Relaxed structures: I4/mmm K2HgO2(001) on Pm-3m K3AuO(100)

4 cells of K2HgO2(001) on 2 of K3AuO(100), with [1-10] along [001]; the film is strained by −4.9% and −4.9% in the plane and +2.5% along its normal. The learned potential PET-MAD placed the film on the substrate, for up to three pairs of terminations. DFT then relaxed up to 6 Å on each side of the interface, with the rest of the substrate held and the rest of the film rigid, and the same atoms of each slab alone.

The interface (10 Au, 12 Hg, 54 K and 34 O atoms), relaxed in r2SCAN+rVV10:
110
Lattice="0 5.1855 0 -10.371 0 0 0 0 60.48" pbc="T T F"
K -2.517 2.596 6.529
Au -0.537 0.004 6.599
K -7.944 0.003 8.6
K -10.331 2.594 8.834
O -2.728 2.595 8.992
O -7.795 2.593 9.108
K -2.496 0.002 9.312
K -5.277 2.589 9.433
K -7.911 2.594 11.649
Au -5.144 0.002 11.742
Au -0.022 0.003 11.663
K -2.52 2.593 11.668
K -7.778 0 14.249
K -2.593 0 14.249
O -7.778 2.593 14.249
K -5.186 2.593 14.249
O -2.593 2.593 14.249
K 0 2.593 14.249
Au -5.186 0 16.842
Au 0 0 16.842
K -7.778 2.593 16.842
K -2.593 2.593 16.842
K -7.778 0 19.435
K -2.593 0 19.435
O -7.778 2.593 19.435
K -5.186 2.593 19.435
O -2.593 2.593 19.435
K 0 2.593 19.435
Au -5.186 0 22.028
Au 0 0 22.028
K -7.778 2.593 22.028
K -2.593 2.593 22.028
K -7.778 0 24.62
K -2.593 0 24.62
O -7.778 2.593 24.62
K -5.186 2.593 24.62
O -2.593 2.593 24.62
K 0 2.593 24.62
Au -10.333 0.001 27.12
Au -5.215 0.001 27.191
K -7.712 2.592 27.204
K -2.736 2.593 27.217
K -0.105 2.592 29.428
K -7.689 0.001 29.588
O -2.609 2.594 29.747
O -7.931 2.594 29.857
K -5.159 2.595 29.994
K -2.77 0.001 30.21
Au -5.574 0.005 32.178
K -7.719 2.598 32.366
K -2.846 0.014 34.576
K -0.304 2.605 34.593
K -7.943 0.011 34.748
K -5.276 2.605 34.65
O -7.997 2.604 34.97
O -0.204 0.013 35.123
O -2.776 2.607 35.221
O -5.388 0.013 35.278
Hg -8.012 2.601 36.964
Hg -0.226 0.009 37.098
Hg -5.4 0.009 37.238
Hg -2.799 2.602 37.184
O -8.012 2.598 38.931
O -0.235 0.005 39.07
O -5.423 0.005 39.206
O -2.828 2.598 39.151
K -8.012 0.006 39.595
K -2.826 0.006 39.595
K -5.419 2.599 39.595
K -0.233 2.599 39.595
K -5.42 0.005 41.82
K -0.235 0.005 41.82
K -8.013 2.598 41.82
K -2.828 2.598 41.82
O -8.012 0.004 42.307
O -2.827 0.004 42.307
O -5.42 2.596 42.307
O -0.234 2.596 42.307
Hg -8.014 0.004 44.294
Hg -2.828 0.004 44.294
Hg -5.421 2.597 44.294
Hg -0.235 2.597 44.294
O -8.012 0.006 46.281
O -2.826 0.006 46.281
O -5.419 2.598 46.281
O -0.234 2.598 46.281
K -5.419 0.006 46.764
K -0.233 0.006 46.764
K -8.012 2.599 46.764
K -2.826 2.599 46.764
K -8.013 0.005 48.989
K -2.828 0.005 48.989
K -5.42 2.598 48.989
K -0.235 2.598 48.989
O -5.423 0.003 49.47
O -0.238 0.003 49.47
O -8.016 2.596 49.47
O -2.83 2.596 49.47
Hg -5.417 0.006 51.443
Hg -0.232 0.006 51.443
Hg -8.01 2.598 51.443
Hg -2.824 2.598 51.443
O -5.411 0.008 53.416
O -0.226 0.008 53.416
O -8.004 2.601 53.416
O -2.819 2.601 53.416
K -8.005 0.009 53.952
K -2.819 0.009 53.952
K -5.412 2.601 53.952
K -0.226 2.601 53.952

The strained slab of I4/mmm K2HgO2(001) alone (12 Hg, 24 K and 24 O atoms), relaxed in r2SCAN+rVV10:
60
Lattice="0 5.1855 0 -10.371 0 0 0 0 33.6" pbc="T T F"
K -8.011 0.009 7.164
K -2.825 0.009 7.163
K -5.419 2.601 7.163
K -0.233 2.601 7.162
O -5.418 0.009 7.669
O -0.233 0.009 7.668
O -8.011 2.602 7.669
O -2.825 2.602 7.668
Hg -5.423 0.006 9.639
Hg -0.238 0.006 9.639
Hg -8.016 2.599 9.639
Hg -2.83 2.599 9.639
O -5.428 0.003 11.608
O -0.243 0.003 11.607
O -8.021 2.596 11.608
O -2.835 2.596 11.607
K -8.02 0.004 12.103
K -2.835 0.004 12.103
K -5.428 2.596 12.103
K -0.242 2.596 12.103
K -5.429 0.003 14.329
K -0.244 0.003 14.329
K -8.022 2.595 14.329
K -2.836 2.595 14.329
O -8.021 0.001 14.815
O -2.836 0.001 14.815
O -5.428 2.594 14.815
O -0.243 2.594 14.815
Hg -8.022 0.002 16.802
Hg -2.837 0.002 16.802
Hg -5.429 2.595 16.802
Hg -0.244 2.595 16.802
O -8.021 0.003 18.789
O -2.835 0.003 18.789
O -5.428 2.596 18.789
O -0.242 2.596 18.789
K -5.428 0.004 19.272
K -0.242 0.004 19.272
K -8.02 2.596 19.272
K -2.835 2.596 19.272
K -8.022 0.003 21.498
K -2.836 0.003 21.498
K -5.429 2.595 21.498
K -0.244 2.595 21.498
O -5.432 0.001 21.978
O -0.246 0.001 21.978
O -8.025 2.594 21.978
O -2.839 2.594 21.978
Hg -5.426 0.003 23.951
Hg -0.24 0.003 23.951
Hg -8.018 2.596 23.951
Hg -2.833 2.596 23.951
O -5.42 0.006 25.924
O -0.234 0.006 25.924
O -8.013 2.598 25.924
O -2.827 2.598 25.924
K -8.013 0.006 26.46
K -2.828 0.006 26.46
K -5.421 2.599 26.46
K -0.235 2.599 26.46
